BaSc2Se4 (Fd-3m)

BaSc2Se4 was derived from BaSc2O4 (Fd-3m; itself a constructed crystal) by replacing O by Se.

Method
The geometry is from r2SCAN (our DFT code, 500 eV cutoff) under symmetry constraints. Single-point runs followed with the hybrid HSE06 (VASP). Values from PBEsol (our DFT code) follow a separate relaxation.

Computing times, on virtual CPUs of a shared AMD EPYC server
Method | k-points | One run
r2SCAN (our DFT code) | 4×4×4 | 47 s on 1 CPU
PBEsol (our DFT code) | 4×4×4 | 27 s on 1 CPU
r2SCAN (our DFT code, second run) | 4×4×4 | 27 s on 1 CPU
HSE06 (VASP) | 2×2×2 | not given
DD-r2SCANH+SOC (our DFT code) | 2×2×2 | 2.3 min on 6 CPUs
One run is the wall time to compute the 14-atom cell from scratch, at fixed geometry with those k-points, plus any analysis of its bands, orbitals and charges, which differs between methods. One run of DD-r2SCANH+SOC (our DFT code) leaves out the run for its permittivity.

A machine-learned potential finds that this structure, once disturbed, distorts and gains at least 35 meV per atom.

Structure
The crystal is cubic (Fd-3m). Its primitive cell in extended XYZ format, in Å:
14
Lattice="-4.228 -4.228 5.9793 -4.228 4.228 5.9793 -8.456 0 0" pbc="T T T"
Se -15.147 0 10.711
Se -5.993 0 4.238
Se -8.456 -2.463 7.721
Se -12.684 2.463 7.227
Se -10.221 0 10.711
Se -10.919 0 4.238
Se -8.456 2.463 7.721
Se -12.684 -2.463 7.227
Sc -2.114 0 1.495
Sc -4.228 -2.114 4.484
Sc -6.342 0 1.495
Sc -4.228 2.114 4.484
Ba -12.684 0 8.969
Ba -8.456 0 5.979

Properties
Method | Band gap (eV) | Formation energy (eV/atom) | Volume per atom (Å³) | Mean static permittivity
r2SCAN | 1.81 | −1.944 | 30.54 | 18.8
HSE06 | 2.49 | n/a | n/a | n/a
PBEsol | 1.39 | −1.669 | 29.57 | 19.7

In r2SCAN the gap is indirect; the valence edge is mainly Se p; the conduction edge is mainly Sc d. WC in the program GPAW has no result, as it didn't converge within the allowed steps.

Stability
At 0 K, r2SCAN finds no imaginary vibration at the zone centre, though PBEsol finds it unstable against strain.